Relaxed point defects in YAsO4 (I41/amd)

Each is one defect in a periodic cell, named by the atoms that it adds and removes. Nearby atoms may have rearranged, and its site needn't be the most stable one. Unless it was free, the lattice is the bulk crystal's, which may come from another functional.

One interstitial Co atom (As12CoO48Y12, net moment 3 μB), relaxed in r2SCAN with the lattice free:
73
Lattice="7.1434 -7.1079 -0.0391 7.1025 7.067 -0.02 17.7986 -10.6695 9.4132" pbc="T T T"
O 2.343 -1.856 0.164
O 4.913 -1.829 0.227
O 9.402 -1.82 0.244
O 11.978 -1.822 0.243
Y 7.144 -1.786 0.748
As 10.68 1.695 0.717
As 10.716 -5.377 0.761
Y 14.344 -1.839 0.809
O 14.157 0.455 1.203
O 7.155 3.002 1.209
O 7.167 -4.046 1.276
O 7.114 0.458 1.252
O 10.667 0.424 1.83
O 10.695 2.964 1.828
O 10.76 -6.644 1.877
O 10.669 -4.083 1.856
Y 10.748 -8.978 2.183
As 14.265 -5.352 2.299
Y 10.649 -1.815 2.267
As 14.175 1.717 2.31
O 15.739 -1.73 2.523
O 12.969 -1.881 2.634
O 12.984 -8.893 2.777
O 8.402 -1.797 2.782
O 8.401 -5.523 3.431
O 15.54 -5.367 3.404
O 12.973 -5.313 3.399
O 12.93 1.749 3.444
Co 15.7 -0.473 3.823
As 14.276 -8.893 3.86
Y 17.777 -5.385 3.868
Y 10.75 -5.289 3.92
O 17.852 -3.124 4.337
O 17.672 -7.611 4.361
O 10.506 -3.106 4.409
As 13.098 -1.894 4.357
O 17.645 -0.545 4.398
O 14.286 -10.19 4.953
O 14.254 -7.614 4.958
O 21.304 -7.628 4.957
O 14.18 -3.086 5.029
As 17.823 -8.904 5.465
Y 14.261 -5.314 5.452
Y 21.305 -5.341 5.504
As 17.793 -1.89 5.472
O 19.096 -12.437 5.923
O 19.072 -5.4 5.938
O 23.62 -5.438 5.903
O 16.521 -5.321 5.936
O 23.66 -8.992 6.541
O 19.098 -1.813 6.526
O 16.519 -8.91 6.564
O 19.03 -8.896 6.702
Y 14.281 -8.895 7.015
As 17.791 -5.369 7.047
As 24.908 -5.402 7.019
Y 21.408 -8.944 7.079
O 21.456 -13.759 7.407
O 21.453 -11.186 7.47
O 21.341 -6.665 7.505
O 21.332 -4.096 7.501
O 24.918 -13.751 8.116
O 17.793 -11.189 8.137
O 24.972 -11.184 8.098
O 24.929 -6.702 8.09
As 21.438 -12.498 8.527
Y 17.779 -8.926 8.626
Y 24.945 -8.925 8.597
As 21.358 -5.383 8.609
O 27.204 -8.955 9.025
O 29.765 -8.949 9.038
O 20.085 -8.968 9.121
O 22.659 -8.913 9.109
